Relaxed point defects in Al2SnMnN4 (I-4)

Each is one defect in a periodic cell, named by the atoms that it adds and removes. Nearby atoms may have rearranged, and its site needn't be the most stable one. Unless it was free, the lattice is the bulk crystal's, which may come from another functional.

One interstitial H atom (Al12HMn6N24Sn6, net moment 1 μB), relaxed in r2SCAN with the lattice free:
49
Lattice="-0.0112 -9.2211 0.0106 6.885 -11.5127 -4.5281 13.7822 -23.036 0.0452" pbc="T T T"
Al 20.633 -39.139 -4.466
Al 16.025 -34.55 -4.484
Sn 9.162 -22.998 -4.499
N 17.071 -35.703 -3.379
N 15.058 -33.311 -3.37
N 17.041 -31.085 -3.376
N 15.06 -28.771 -3.382
N 12.392 -26.478 -3.382
N 10.471 -24.148 -3.386
N 7.834 -21.864 -3.388
N 12.433 -21.864 -3.385
N 10.466 -19.542 -3.392
N 7.837 -17.272 -3.394
N 5.868 -14.933 -3.397
N 5.887 -10.341 -3.43
H 14.751 -26.292 -3.225
Mn 13.84 -25.389 -2.335
Al 6.856 -18.418 -2.263
Mn 4.555 -16.1 -2.261
Mn 9.168 -16.107 -2.264
Al 6.861 -13.793 -2.265
Mn 4.574 -11.496 -2.272
Al 16.058 -32.207 -2.221
Mn 13.749 -29.922 -2.236
Al 11.438 -27.629 -2.235
Al 16.032 -27.594 -2.249
Al 11.478 -23.033 -2.25
Mn 9.172 -20.727 -2.242
N 12.676 -24.073 -1.177
N 14.918 -31.232 -1.085
N 12.588 -28.604 -1.089
N 10.338 -22.061 -1.091
N 8.003 -19.397 -1.119
N 5.717 -17.429 -1.122
N 10.323 -17.42 -1.105
N 3.384 -14.777 -1.131
N 8.003 -14.786 -1.148
N 5.73 -12.81 -1.113
N 3.403 -10.178 -1.129
N 14.921 -26.623 -1.03
Al 13.766 -32.246 0.023
Sn 11.482 -25.33 0.007
Sn 11.466 -20.717 0.023
Al 9.163 -18.41 0.023
Sn 6.863 -16.098 0.01
Al 4.55 -13.797 0.002
Sn 6.86 -11.473 0.001
Al 4.568 -9.189 0.004
Sn 2.274 -6.88 -0.001
